Relaxed structures from a DFT study of interstitial H near the interface of Si4O5N2 on Si(001)

They can include metastable forms and reference structures, such as a clean host or a free molecule. Learned potentials proposed many of the starting structures, and made any amorphous part.

A periodic cell (H7N22O54Si154, charge -1), relaxed in r2SCAN:
237
Lattice="11.5491 0 0 0 11.5491 0 -0.5436 -0.5228 28.8671" pbc="T T T"
O 10.916 7.279 0.164
O 3.301 11.326 0.312
O 0.393 11.353 0.288
Si 10.298 11.415 0.491
Si 2.198 3.55 0.648
Si 9.297 3.834 0.564
O 5.14 6.017 0.586
Si 4.568 7.529 0.649
Si 4.944 11.246 0.614
Si 5.195 3.272 0.819
Si 9.47 7.442 1.002
Si 2.268 7.586 1.006
Si 1.843 11.351 1.109
Si 9.556 1.783 1.805
O 5.547 8.066 1.837
Si 9.549 9.578 1.949
Si 5.465 5.228 2.03
Si 1.789 5.522 2.01
Si 5.482 1.448 2.13
Si 1.834 1.824 2.226
Si 9.372 5.51 2.221
Si 5.528 9.66 2.277
Si 1.812 9.424 2.367
Si 7.578 1.72 3.257
Si 11.347 1.859 3.403
Si 7.382 5.604 3.408
Si 11.398 5.558 3.416
Si 7.611 9.655 3.378
Si 3.642 5.559 3.497
Si 11.333 9.459 3.503
Si 3.692 1.723 3.624
Si 3.681 9.57 3.729
Si 7.487 3.65 4.727
Si 7.49 7.613 4.692
Si 7.575 -0.065 4.812
Si 11.368 3.704 4.848
Si 11.346 7.502 4.798
Si 11.354 11.45 4.776
Si 3.689 3.687 4.907
Si 3.688 7.517 4.861
Si 3.632 11.449 5.046
Si 9.399 7.539 6.125
Si 1.656 -0.109 6.247
Si 9.469 -0.101 6.187
Si 1.733 3.686 6.225
Si 5.634 3.678 6.206
Si 9.405 3.705 6.155
Si 1.724 7.541 6.173
Si 5.631 7.566 6.169
Si 5.648 11.433 6.215
Si 5.638 5.639 7.534
Si 9.408 5.637 7.53
Si 1.696 9.48 7.527
Si 5.607 9.489 7.543
Si 9.434 9.484 7.504
Si 1.71 1.789 7.604
Si 5.614 1.776 7.587
Si 9.443 1.801 7.565
Si 1.729 5.635 7.559
Si 3.665 1.768 8.911
Si 7.525 1.773 8.938
Si 3.683 5.647 8.888
Si 7.52 5.647 8.934
Si 11.344 5.643 8.915
Si 3.637 9.508 8.86
Si 7.527 9.502 8.902
Si 11.347 9.495 8.9
Si 11.353 1.791 8.955
Si 3.674 3.703 10.239
Si 3.645 7.601 10.233
Si 3.648 -0.153 10.272
Si -0.187 -0.149 10.308
Si 7.512 -0.146 10.313
Si -0.187 3.712 10.288
Si 7.506 3.704 10.263
Si -0.185 7.596 10.268
Si 7.52 7.595 10.271
Si 1.768 3.69 11.621
Si 5.58 3.701 11.613
Si 9.42 3.67 11.605
Si 1.742 7.581 11.646
Si 9.451 7.629 11.625
Si 5.562 7.664 11.588
Si 1.756 -0.149 11.68
Si 5.549 -0.144 11.652
Si 9.443 -0.138 11.679
Si 9.467 5.637 12.84
Si 5.528 5.706 12.839
Si 1.752 1.791 13.039
Si 5.562 1.782 13.003
Si 9.407 1.79 13.038
Si 1.748 5.615 12.963
Si 1.793 9.483 13.075
Si 5.594 9.521 13.079
Si 9.425 9.513 13.076
Si 7.501 5.769 14.047
Si -0.224 5.499 14.253
Si 3.691 5.688 14.311
Si 7.459 1.685 14.391
Si -0.195 1.778 14.381
Si 3.677 1.82 14.431
Si -0.161 9.483 14.393
Si 3.709 9.482 14.521
Si 7.506 9.656 14.487
Si 7.347 3.838 15.283
Si -0.144 7.431 15.538
Si 7.498 7.572 15.561
Si -0.187 -0.131 15.746
Si 3.631 3.818 15.746
Si 3.76 -0.085 15.83
Si -0.254 3.658 15.813
Si 3.729 7.492 15.873
Si 7.716 -0.059 16.048
Si 9.093 3.894 16.749
Si 5.654 4.437 16.808
Si 9.447 7.143 16.766
Si 5.779 6.797 16.949
Si 1.671 6.911 16.929
Si 1.754 0.215 16.989
H 1.801 1.714 17.026
Si 1.714 4.397 17.047
Si 5.653 -0.056 17.273
N 9.294 5.48 17.398
Si 10.061 11.216 17.714
O 8.376 2.8 17.804
H 11.196 10.296 18.12
O 5.402 10.116 18.216
O 1.356 7.847 18.252
N 5.698 1.34 18.406
O 6.087 3.938 18.352
N 9.683 7.711 18.412
O 1.98 3.74 18.54
O 6.282 6.976 18.509
O 10.309 1.062 18.599
Si 6.963 2.579 18.596
O 8.954 10.332 18.585
Si 9.69 6.069 18.935
Si 1.858 -0.037 19.344
O 11.137 5.531 19.443
O 3.427 8.681 19.52
Si 9.245 8.986 19.452
Si 4.438 9.959 19.533
N 3.578 -0.08 19.588
Si 1.821 8.398 19.695
Si 4.572 1.336 19.756
Si 7.094 7 19.916
N 1.084 1.511 19.974
Si 1.945 3.061 20.016
Si 10.913 1.338 20.081
O 7.461 2.266 20.1
N 8.486 5.905 20.118
N 1.234 10.008 20.107
N 7.729 8.585 20.154
N 3.514 2.553 20.548
O 1.372 7.13 20.703
O 10.334 9.086 20.724
Si 0.453 5.734 20.805
O 5.359 9.721 20.846
O 7.551 -0.349 20.917
O 10.177 2.531 20.911
H 6.09 6.666 20.929
O 10.657 0.037 21.002
O 1.331 4.324 20.954
Si 6.953 9.717 21.146
Si 7.067 1.165 21.244
Si -0.098 10.197 21.184
N 5.385 1.176 21.325
Si 9.018 5.644 21.72
Si 3.893 1.622 22.041
N 10.752 5.875 22.026
H 2.905 0.54 22.058
O 8.629 4.162 22.239
Si 9.262 2.68 22.263
O 8.007 1.663 22.467
O 8.1 6.688 22.562
O 7.233 9.262 22.692
O 0.527 10.309 22.696
Si 7.211 7.78 23.337
O 5.631 7.353 23.384
O 3.955 2.038 23.628
O 10.184 2.454 23.567
H 1.278 4.745 23.719
Si 10.959 6.154 23.714
O 10.799 7.737 24.077
Si 1.007 10.87 24.159
H 7.074 4.36 24.343
N 0.86 5.453 24.309
O 3.221 8.069 24.346
O 2.516 -0.081 24.356
O 9.654 5.523 24.47
O 0.057 0.541 24.624
Si 4.698 7.485 24.698
Si 3.585 1.031 24.89
Si 10.49 1.659 24.932
N 7.829 7.721 24.935
N 0.878 9.477 25.148
N 7.109 4.933 25.175
Si 8.386 6.066 25.325
Si 10.905 8.745 25.347
O 4.916 0.262 25.408
O 4.588 6.009 25.401
O 9.785 9.902 25.433
O 9.206 0.913 25.586
Si 2.192 8.488 25.552
N 5.376 8.605 25.817
O 11 2.767 25.983
Si 1.347 5.535 25.962
Si 7.058 8.817 26.034
N 7.27 10.54 26.02
O 3.034 1.939 26.116
Si 5.734 5.128 26.174
O 1.808 7.062 26.227
Si 8.896 11.01 26.232
O 2.473 4.453 26.39
Si 5.929 -0.091 26.642
O 10.876 7.903 26.725
O 2.959 9.367 26.66
N 5.097 3.655 26.792
Si 3.402 3.269 27.003
N 0.004 5.243 27.007
N 8.869 6.137 26.952
Si 4.456 9.092 27.169
O 6.491 1.285 27.295
Si -0.396 3.603 27.346
O 6.295 6.016 27.425
Si 10.458 6.497 27.427
O 7.449 8.371 27.555
O 9.222 11.015 27.826
Si 6.079 2.738 27.924
N 5.098 10.532 27.873
Si 7.626 6.785 27.951
O 0.723 2.818 28.196
O 4.382 7.879 28.218
O 9.893 3.588 28.324
O 7.434 3.434 28.467
H 1.206 7.311 28.519
N 3.191 2.971 28.72

A periodic cell (H7N22O54Si154, charge -1), relaxed in r2SCAN:
237
Lattice="11.5491 0 0 0 11.5491 0 -0.5436 -0.5228 28.8671" pbc="T T T"
O 10.92 7.286 0.156
O 0.404 11.34 0.295
O 3.312 11.315 0.322
Si 10.309 11.41 0.492
Si 9.306 3.835 0.565
O 5.155 6.016 0.589
Si 4.579 7.528 0.649
Si 4.955 11.245 0.623
Si 2.199 3.553 0.65
Si 5.201 3.276 0.825
Si 9.477 7.44 0.998
Si 2.279 7.578 1.011
Si 1.853 11.342 1.118
Si 9.568 1.779 1.805
O 5.563 8.063 1.833
Si 5.479 5.228 2.035
Si 1.798 5.516 2.02
Si 9.56 9.57 1.955
Si 5.492 1.448 2.131
Si 1.843 1.818 2.227
Si 9.386 5.508 2.222
Si 5.542 9.654 2.285
Si 1.825 9.412 2.375
Si 7.591 1.708 3.259
Si 11.359 1.845 3.407
Si 11.408 5.547 3.424
Si 7.398 5.593 3.413
Si 7.625 9.64 3.387
Si 3.655 5.547 3.503
Si 11.345 9.442 3.51
Si 3.702 1.711 3.628
Si 3.696 9.552 3.737
Si 7.505 3.637 4.729
Si 7.506 7.595 4.703
Si 7.59 -0.079 4.816
Si 11.361 7.484 4.81
Si 11.37 11.434 4.781
Si 3.706 3.673 4.913
Si 11.383 3.689 4.854
Si 3.705 7.499 4.873
Si 3.648 11.434 5.049
Si 9.414 7.516 6.137
Si 1.75 3.667 6.232
Si 5.654 3.658 6.21
Si 9.421 3.685 6.161
Si 1.74 7.516 6.185
Si 5.649 7.539 6.183
Si 5.665 11.411 6.221
Si 9.484 11.428 6.192
Si 1.674 11.419 6.252
Si 9.426 5.612 7.542
Si 1.714 9.456 7.533
Si 9.452 9.462 7.51
Si 1.729 1.767 7.609
Si 5.638 1.755 7.59
Si 9.463 1.778 7.57
Si 1.749 5.609 7.577
Si 5.659 5.608 7.552
Si 5.626 9.464 7.55
Si 3.688 1.747 8.91
Si 7.546 1.743 8.945
Si 3.705 5.61 8.911
Si 11.36 5.612 8.93
Si 3.655 9.473 8.865
Si 7.546 9.471 8.912
Si 11.365 9.466 8.905
Si 11.372 1.762 8.96
Si 7.543 5.612 8.954
Si 3.668 7.569 10.248
Si -0.168 -0.18 10.313
Si 3.672 -0.177 10.258
Si 7.537 -0.177 10.322
Si -0.168 3.675 10.301
Si 3.692 3.661 10.267
Si 7.532 3.663 10.283
Si -0.169 7.568 10.277
Si 7.543 7.565 10.285
Si 5.565 -0.179 11.645
Si 1.776 3.647 11.647
Si 9.446 3.617 11.63
Si 5.607 3.664 11.637
Si 5.587 7.632 11.605
Si 9.472 7.589 11.643
Si 1.788 -0.174 11.664
Si 9.466 -0.182 11.693
Si 1.758 7.538 11.652
Si 9.489 5.59 12.848
Si 5.556 5.674 12.859
Si 5.572 1.726 13.015
Si 1.745 5.575 12.982
Si 1.834 9.462 13.043
Si 1.753 1.735 13.061
Si 9.452 1.73 13.072
Si 5.619 9.504 13.086
Si 9.458 9.473 13.099
Si 7.534 5.716 14.061
Si -0.227 5.409 14.28
Si 3.701 5.656 14.307
Si 7.479 1.664 14.39
Si 3.683 1.797 14.438
Si -0.092 9.415 14.371
Si -0.17 1.694 14.459
Si 3.726 9.438 14.514
Si 7.525 9.561 14.51
Si 7.341 3.793 15.287
Si -0.075 7.358 15.5
Si 7.574 7.479 15.594
Si -0.178 -0.263 15.822
Si 3.74 -0.124 15.813
Si 3.619 3.796 15.751
Si -0.292 3.593 15.861
Si 3.768 7.453 15.872
Si 7.621 -0.086 16.068
H 9.584 9.321 16.478
Si 9.581 7.83 16.723
Si 9.036 3.796 16.807
Si 5.644 4.419 16.795
Si 1.711 6.874 16.923
Si 1.754 0.17 17.024
H 1.756 1.668 17.038
Si 5.816 6.773 16.952
Si 1.696 4.362 17.053
Si 5.571 -0.077 17.324
Si 9.683 -0.076 17.521
N 9.188 5.294 17.459
O 8.23 2.568 17.704
O 1.385 7.851 18.217
O 5.334 10.088 18.238
O 6.042 3.909 18.341
N 5.617 1.303 18.45
N 9.765 7.706 18.442
O 10.274 1.127 18.529
O 1.993 3.703 18.54
O 6.257 6.998 18.521
Si 6.878 2.538 18.596
O 9.458 10.328 18.661
Si 9.665 6.024 18.828
Si 1.826 -0.051 19.362
O 11.12 5.521 19.416
Si 9.368 8.958 19.515
O 3.395 8.665 19.601
Si 4.405 9.935 19.584
N 3.534 -0.111 19.654
Si 1.785 8.379 19.685
Si 4.517 1.309 19.812
Si 7.13 7.066 19.891
Si 10.865 1.33 20.04
N 1.042 1.494 19.958
Si 1.911 3.047 20.022
N 1.149 9.993 20.048
O 7.385 2.306 20.111
N 8.501 5.986 20.106
N 7.768 8.677 20.061
N 3.471 2.534 20.582
O 1.343 7.118 20.683
Si 0.417 5.723 20.775
O 7.539 -0.297 20.868
O 10.135 2.514 20.888
O 1.299 4.311 20.945
H 6.138 6.815 20.941
O 10.347 9.036 20.863
O 5.382 9.717 20.855
O 10.615 0.023 20.957
Si 6.986 9.752 21.11
Si -0.11 10.207 21.205
Si 7.029 1.198 21.257
N 5.348 1.165 21.369
Si 9.017 5.673 21.69
N 10.747 5.877 22.018
H 2.868 0.554 22.116
Si 3.86 1.632 22.086
O 8.626 4.184 22.207
Si 9.244 2.698 22.252
O 7.979 1.69 22.472
O 8.109 6.696 22.573
O 7.29 9.279 22.647
O 0.567 10.377 22.683
Si 7.229 7.809 23.324
O 5.643 7.406 23.377
O 10.171 2.461 23.553
O 3.941 2.065 23.663
H 1.321 4.8 23.693
Si 10.96 6.16 23.7
O 10.802 7.747 24.064
Si 1.016 10.897 24.171
H 7.072 4.392 24.325
N 0.861 5.462 24.304
O 3.228 8.087 24.342
O 2.524 -0.067 24.392
O 9.662 5.535 24.472
O 0.06 0.564 24.627
Si 4.709 7.507 24.691
Si 3.587 1.048 24.923
Si 10.485 1.678 24.925
N 7.836 7.744 24.93
N 0.88 9.488 25.136
N 7.114 4.948 25.168
Si 8.391 6.083 25.314
Si 10.907 8.754 25.334
O 4.925 0.28 25.424
O 4.6 6.024 25.383
O 9.792 9.917 25.424
Si 2.197 8.501 25.547
O 9.208 0.925 25.587
N 5.38 8.618 25.823
O 10.998 2.786 25.974
Si 1.35 5.548 25.955
Si 7.063 8.829 26.037
N 7.277 10.552 26.026
O 3.035 1.948 26.15
Si 5.739 5.142 26.166
O 1.814 7.075 26.221
Si 8.905 11.02 26.232
O 2.481 4.47 26.392
Si 5.939 -0.081 26.655
O 10.878 7.914 26.714
O 2.961 9.378 26.66
N 5.102 3.67 26.794
N 8.87 6.15 26.944
Si 3.406 3.29 27.016
N 0.007 5.255 27.001
Si 4.457 9.1 27.173
O 6.499 1.295 27.308
Si -0.391 3.615 27.341
O 6.296 6.029 27.419
Si 10.46 6.509 27.417
O 7.454 8.379 27.558
O 9.238 11.016 27.825
Si 6.084 2.751 27.928
Si 7.63 6.792 27.947
N 5.105 10.537 27.881
O 0.73 2.831 28.192
O 4.38 7.885 28.22
O 9.897 3.593 28.321
O 7.438 3.445 28.476
H 1.216 7.299 28.523
N 3.195 2.988 28.732

A periodic cell (H7N22O54Si154, charge -1), relaxed in r2SCAN:
237
Lattice="11.5491 0 0 0 11.5491 0 -0.5436 -0.5228 28.8671" pbc="T T T"
O 10.909 7.298 0.167
O 3.304 11.332 0.327
O 0.396 11.357 0.301
Si 10.3 11.424 0.503
Si 9.298 3.849 0.574
O 5.147 6.03 0.595
Si 4.947 11.259 0.628
Si 2.195 3.565 0.655
Si 4.572 7.542 0.655
Si 5.195 3.289 0.829
Si 9.465 7.455 1.008
Si 2.272 7.594 1.018
Si 1.846 11.358 1.123
Si 9.562 1.795 1.815
O 5.557 8.079 1.838
Si 5.47 5.242 2.041
Si 1.792 5.531 2.024
Si 9.553 9.586 1.966
Si 5.487 1.463 2.137
Si 1.837 1.834 2.233
Si 9.376 5.523 2.232
Si 5.535 9.67 2.29
Si 1.819 9.43 2.381
Si 7.584 1.726 3.268
Si 11.354 1.864 3.415
Si 7.389 5.609 3.422
Si 11.403 5.564 3.43
Si 7.617 9.659 3.395
Si 3.648 5.565 3.51
Si 11.34 9.462 3.517
Si 3.697 1.729 3.633
Si 3.689 9.572 3.743
Si 7.497 3.654 4.74
Si 7.499 7.615 4.71
Si 7.584 -0.06 4.825
Si 11.358 7.505 4.815
Si 11.365 11.454 4.788
Si 3.699 3.69 4.919
Si 11.38 3.708 4.863
Si 3.699 7.519 4.878
Si 3.643 11.453 5.056
Si 9.411 7.539 6.139
Si 9.48 -0.099 6.199
Si 1.747 3.687 6.242
Si 5.643 3.676 6.221
Si 9.417 3.705 6.167
Si 1.737 7.54 6.193
Si 5.641 7.562 6.19
Si 5.658 11.433 6.228
Si 1.669 -0.108 6.261
Si 9.426 5.636 7.541
Si 1.712 9.481 7.543
Si 9.449 9.485 7.516
Si 1.727 1.787 7.622
Si 5.627 1.773 7.603
Si 9.459 1.8 7.578
Si 1.748 5.633 7.584
Si 5.65 5.631 7.556
Si 5.619 9.488 7.559
Si 3.682 1.76 8.933
Si 3.701 5.64 8.922
Si 7.54 5.635 8.946
Si 11.358 5.639 8.933
Si 3.652 9.503 8.881
Si 7.543 9.497 8.914
Si 11.361 9.492 8.914
Si 7.541 1.767 8.95
Si 11.368 1.787 8.97
Si -0.168 -0.154 10.325
Si 3.664 -0.162 10.298
Si 7.531 -0.152 10.326
Si -0.168 3.706 10.305
Si 3.691 3.687 10.271
Si 7.535 3.694 10.279
Si -0.168 7.593 10.282
Si 3.663 7.602 10.264
Si 7.535 7.584 10.277
Si 9.445 3.648 11.632
Si 1.777 3.672 11.649
Si 5.613 3.7 11.629
Si 9.461 7.608 11.628
Si 5.592 7.668 11.611
Si 1.769 -0.164 11.705
Si 5.575 -0.152 11.671
Si 9.46 -0.15 11.694
Si 1.751 7.572 11.67
Si 9.491 5.622 12.853
Si 5.539 5.707 12.857
Si 5.582 1.777 13.014
Si 1.76 5.6 12.982
Si 1.758 1.769 13.071
Si 9.462 1.763 13.074
Si 1.806 9.471 13.105
Si 5.619 9.526 13.117
Si 9.449 9.49 13.076
Si 7.522 5.782 14.048
Si -0.211 5.446 14.274
Si 3.7 5.7 14.33
Si 7.492 1.728 14.393
Si 3.7 1.845 14.423
Si -0.166 9.423 14.407
Si -0.165 1.706 14.463
Si 3.732 9.487 14.54
Si 7.56 9.633 14.522
Si 7.337 3.867 15.295
Si -0.111 7.376 15.547
Si 7.533 7.554 15.599
Si 3.613 3.815 15.743
Si -0.166 -0.24 15.805
Si 3.762 -0.05 15.779
Si -0.249 3.6 15.849
Si 3.72 7.509 15.893
Si 7.633 -0.009 16.078
Si 9.077 3.858 16.761
Si 5.62 4.453 16.8
Si 9.496 7.085 16.782
H 1.661 1.52 16.949
Si 5.77 6.808 16.947
Si 1.787 -0.101 17.03
Si 1.69 6.849 16.956
Si 1.71 4.342 17.069
H 2.022 9.858 17.113
Si 5.571 -0.038 17.298
N 9.3 5.428 17.425
Si 9.708 -0.036 17.472
O 8.295 2.767 17.79
O 5.34 10.114 18.2
O 6.034 3.956 18.349
O 1.354 7.671 18.335
N 5.645 1.339 18.439
N 9.772 7.636 18.425
O 10.232 1.128 18.539
O 6.283 6.971 18.508
O 9.487 10.238 18.463
Si 6.89 2.599 18.612
O 1.995 3.744 18.578
Si 9.709 6.01 18.959
Si 1.817 -0.052 19.342
Si 9.389 8.944 19.424
O 11.133 5.448 19.489
Si 4.404 9.934 19.544
N 3.544 -0.111 19.638
O 3.414 8.643 19.582
Si 1.806 8.35 19.722
Si 4.527 1.306 19.797
Si 7.137 7.065 19.881
Si 10.871 1.329 20.035
N 1.04 1.51 19.973
Si 1.919 3.043 20.042
N 7.796 8.668 20.009
O 7.39 2.327 20.122
N 8.483 5.926 20.132
N 1.188 9.963 20.083
N 3.485 2.525 20.582
O 7.556 -0.301 20.811
Si 0.45 5.705 20.845
O 1.354 7.107 20.774
O 10.351 9.03 20.783
O 5.406 9.702 20.801
O 10.612 -0.004 20.91
O 10.131 2.501 20.898
H 6.149 6.84 20.938
O 1.327 4.298 21.004
Si 7.006 9.745 21.059
Si 7.037 1.183 21.239
Si -0.104 10.189 21.184
N 5.36 1.146 21.358
Si 9.006 5.641 21.736
N 10.736 5.862 22.048
H 2.887 0.529 22.106
Si 3.872 1.613 22.075
O 8.611 4.154 22.239
Si 9.242 2.669 22.261
O 7.988 1.648 22.465
O 8.091 6.683 22.58
O 7.306 9.268 22.599
O 0.515 10.38 22.691
Si 7.222 7.819 23.316
O 5.633 7.429 23.376
O 10.168 2.449 23.564
O 3.944 2.055 23.652
H 1.289 4.778 23.724
Si 10.95 6.164 23.726
O 10.788 7.751 24.082
Si 0.999 10.9 24.168
H 7.069 4.395 24.34
N 0.855 5.47 24.32
O 3.22 8.099 24.346
O 2.509 -0.063 24.384
O 9.647 5.537 24.485
O 0.055 0.567 24.652
Si 4.7 7.521 24.693
Si 3.577 1.05 24.915
Si 10.481 1.681 24.943
N 7.827 7.759 24.925
N 0.872 9.494 25.138
N 7.104 4.962 25.176
Si 8.378 6.098 25.323
Si 10.9 8.764 25.347
O 4.91 0.281 25.428
O 4.593 6.038 25.384
O 9.783 9.925 25.438
O 9.202 0.935 25.608
Si 2.19 8.512 25.552
N 5.372 8.631 25.826
O 10.988 2.801 25.983
Si 1.345 5.56 25.971
Si 7.053 8.842 26.037
N 7.268 10.564 26.028
O 3.028 1.961 26.139
Si 5.728 5.155 26.172
O 1.809 7.087 26.23
Si 8.896 11.028 26.245
O 2.474 4.481 26.404
Si 5.927 -0.07 26.657
O 10.875 7.927 26.729
O 2.954 9.391 26.663
N 5.094 3.682 26.799
Si 3.4 3.295 27.017
N 0 5.268 27.014
N 8.861 6.169 26.951
Si 4.449 9.112 27.177
O 6.487 1.308 27.307
Si -0.399 3.628 27.352
O 6.287 6.044 27.425
Si 10.452 6.522 27.429
O 7.445 8.394 27.558
O 9.222 11.022 27.839
Si 6.077 2.763 27.931
N 5.097 10.549 27.886
Si 7.619 6.808 27.954
O 0.722 2.842 28.199
O 4.372 7.898 28.224
O 9.891 3.609 28.332
O 7.432 3.455 28.479
H 1.207 7.316 28.531
N 3.189 2.993 28.733

A periodic cell (H7N22O54Si154, net moment 1 μB), relaxed in r2SCAN:
237
Lattice="11.5491 0 0 0 11.5491 0 -0.5436 -0.5228 28.8671" pbc="T T T"
O 10.92 7.285 0.159
O 0.404 11.341 0.298
O 3.312 11.315 0.325
Si 10.309 11.411 0.491
Si 9.305 3.836 0.566
O 5.159 6.016 0.591
Si 4.581 7.527 0.649
Si 4.955 11.244 0.621
Si 2.199 3.552 0.651
Si 5.201 3.276 0.824
Si 9.476 7.439 0.998
Si 2.281 7.578 1.008
Si 1.854 11.342 1.118
Si 9.569 1.779 1.807
O 5.562 8.062 1.837
Si 5.48 5.228 2.035
Si 1.798 5.518 2.019
Si 9.56 9.571 1.956
Si 5.493 1.448 2.131
Si 1.843 1.819 2.229
Si 9.386 5.509 2.225
Si 5.542 9.654 2.284
Si 1.826 9.411 2.375
Si 7.592 1.709 3.258
Si 11.36 1.846 3.408
Si 11.41 5.548 3.425
Si 7.398 5.595 3.414
Si 7.625 9.642 3.387
Si 3.655 5.549 3.501
Si 11.345 9.444 3.509
Si 3.704 1.712 3.626
Si 3.696 9.554 3.736
Si 7.506 3.639 4.728
Si 7.506 7.599 4.703
Si 7.591 -0.077 4.816
Si 11.363 7.487 4.811
Si 11.371 11.434 4.782
Si 3.706 3.674 4.911
Si 11.384 3.691 4.854
Si 3.705 7.5 4.872
Si 3.649 11.435 5.048
Si 9.414 7.52 6.135
Si 1.752 3.669 6.23
Si 5.654 3.661 6.208
Si 9.422 3.688 6.158
Si 1.743 7.519 6.185
Si 5.647 7.543 6.183
Si 5.665 11.415 6.218
Si 9.485 11.43 6.191
Si 1.677 11.419 6.253
Si 5.659 5.612 7.549
Si 9.427 5.614 7.537
Si 1.72 9.458 7.538
Si 5.626 9.471 7.55
Si 9.452 9.465 7.508
Si 1.731 1.768 7.607
Si 5.638 1.759 7.587
Si 9.463 1.781 7.567
Si 1.75 5.611 7.574
Si 3.69 1.749 8.909
Si 7.547 1.745 8.941
Si 3.706 5.615 8.908
Si 7.543 5.616 8.949
Si 11.36 5.616 8.925
Si 3.661 9.48 8.874
Si 7.546 9.475 8.908
Si 11.366 9.47 8.902
Si 11.373 1.763 8.954
Si -0.167 -0.176 10.309
Si 3.675 -0.165 10.268
Si 7.537 -0.174 10.318
Si -0.166 3.678 10.292
Si 3.691 3.665 10.263
Si 7.532 3.666 10.275
Si -0.166 7.571 10.27
Si 3.675 7.569 10.251
Si 7.544 7.568 10.28
Si 9.447 3.617 11.619
Si 1.774 3.654 11.642
Si 5.608 3.666 11.631
Si 1.76 7.55 11.645
Si 5.597 7.632 11.611
Si 9.474 7.599 11.633
Si 1.782 -0.165 11.667
Si 5.574 -0.175 11.652
Si 9.466 -0.184 11.687
Si 9.494 5.594 12.825
Si 5.555 5.668 12.863
Si 5.571 1.74 13.018
Si 1.757 5.586 12.969
Si 1.837 9.469 13.041
Si 1.754 1.749 13.062
Si 9.449 1.731 13.059
Si 5.619 9.505 13.09
Si 9.46 9.474 13.098
Si 7.555 5.72 14.058
Si -0.224 5.44 14.257
Si 3.7 5.662 14.313
Si 7.489 1.656 14.4
Si 3.68 1.795 14.443
Si -0.088 9.428 14.367
Si -0.184 1.686 14.458
Si 3.725 9.443 14.515
Si 7.526 9.564 14.508
Si 7.31 3.798 15.273
Si -0.064 7.372 15.499
Si 7.572 7.478 15.589
Si 3.61 3.794 15.744
Si -0.176 -0.26 15.83
Si 3.734 -0.125 15.818
Si -0.261 3.623 15.814
Si 3.764 7.463 15.877
Si 7.617 -0.093 16.077
H 9.566 9.346 16.47
Si 9.588 7.865 16.709
Si 9.031 3.732 16.827
Si 5.629 4.431 16.809
Si 1.711 6.886 16.936
Si 1.753 0.174 17.035
H 1.751 1.673 17.04
Si 5.811 6.785 16.952
Si 1.699 4.376 17.073
Si 5.561 -0.08 17.328
Si 9.684 -0.077 17.527
N 9.305 5.2 17.472
O 8.192 2.54 17.683
O 1.372 7.855 18.227
O 5.331 10.085 18.239
O 6.049 3.916 18.341
N 5.595 1.305 18.448
N 9.746 7.695 18.424
O 10.256 1.137 18.53
O 1.983 3.698 18.545
O 6.28 6.992 18.511
Si 6.851 2.526 18.606
O 9.472 10.315 18.655
Si 9.686 6.026 18.845
Si 1.823 -0.056 19.374
O 11.142 5.538 19.416
Si 9.367 8.951 19.516
O 3.397 8.659 19.594
Si 4.404 9.93 19.588
N 3.53 -0.119 19.656
Si 1.788 8.378 19.697
Si 4.505 1.303 19.822
Si 7.133 7.064 19.895
Si 10.857 1.326 20.047
N 1.035 1.489 19.959
Si 1.905 3.042 20.033
O 7.384 2.299 20.106
N 8.506 5.977 20.094
N 7.769 8.675 20.061
N 1.15 9.989 20.054
N 3.465 2.53 20.586
O 1.354 7.117 20.694
Si 0.425 5.725 20.791
O 7.535 -0.298 20.86
O 10.604 0.009 20.946
O 10.13 2.51 20.891
O 1.296 4.307 20.949
H 6.133 6.802 20.932
O 10.354 9.021 20.854
O 5.383 9.71 20.854
Si 6.986 9.75 21.115
Si -0.112 10.201 21.211
Si 7.027 1.194 21.262
N 5.345 1.165 21.37
Si 9.017 5.67 21.693
N 10.746 5.876 22.017
H 2.869 0.552 22.118
Si 3.859 1.631 22.097
O 8.62 4.181 22.199
Si 9.241 2.697 22.259
O 7.976 1.688 22.471
O 8.104 6.705 22.55
O 7.293 9.279 22.648
O 0.561 10.379 22.685
Si 7.229 7.808 23.326
O 5.643 7.407 23.373
O 10.168 2.463 23.557
O 3.941 2.065 23.669
H 1.276 4.747 23.716
Si 10.958 6.159 23.706
O 10.805 7.745 24.067
Si 1.014 10.898 24.177
H 7.072 4.382 24.33
N 0.859 5.459 24.303
O 3.229 8.089 24.339
O 2.523 -0.066 24.39
O 9.651 5.532 24.459
O 0.058 0.567 24.625
Si 4.708 7.506 24.69
Si 3.586 1.045 24.93
Si 10.483 1.679 24.931
N 7.838 7.74 24.928
N 0.88 9.488 25.136
N 7.111 4.946 25.168
Si 8.389 6.078 25.317
Si 10.908 8.754 25.338
O 4.925 0.278 25.425
O 4.599 6.023 25.38
O 9.792 9.917 25.423
Si 2.198 8.501 25.545
O 9.207 0.925 25.589
N 5.382 8.616 25.822
O 10.997 2.789 25.976
Si 1.35 5.546 25.956
Si 7.064 8.827 26.037
N 7.277 10.55 26.025
O 3.032 1.945 26.155
Si 5.736 5.141 26.166
O 1.81 7.074 26.215
Si 8.905 11.018 26.233
O 2.48 4.468 26.392
Si 5.94 -0.082 26.655
O 10.877 7.914 26.717
O 2.962 9.375 26.66
N 5.101 3.669 26.795
N 8.872 6.146 26.944
Si 3.405 3.289 27.018
N 0.008 5.255 27.004
Si 4.458 9.098 27.172
O 6.5 1.294 27.308
Si -0.391 3.616 27.345
O 6.296 6.029 27.418
Si 10.461 6.508 27.42
O 7.457 8.377 27.556
O 9.238 11.015 27.826
Si 6.085 2.75 27.927
Si 7.63 6.79 27.946
N 5.106 10.536 27.881
O 0.729 2.829 28.195
O 4.383 7.886 28.222
O 9.898 3.595 28.326
O 7.437 3.444 28.479
H 1.216 7.302 28.522
N 3.195 2.988 28.734
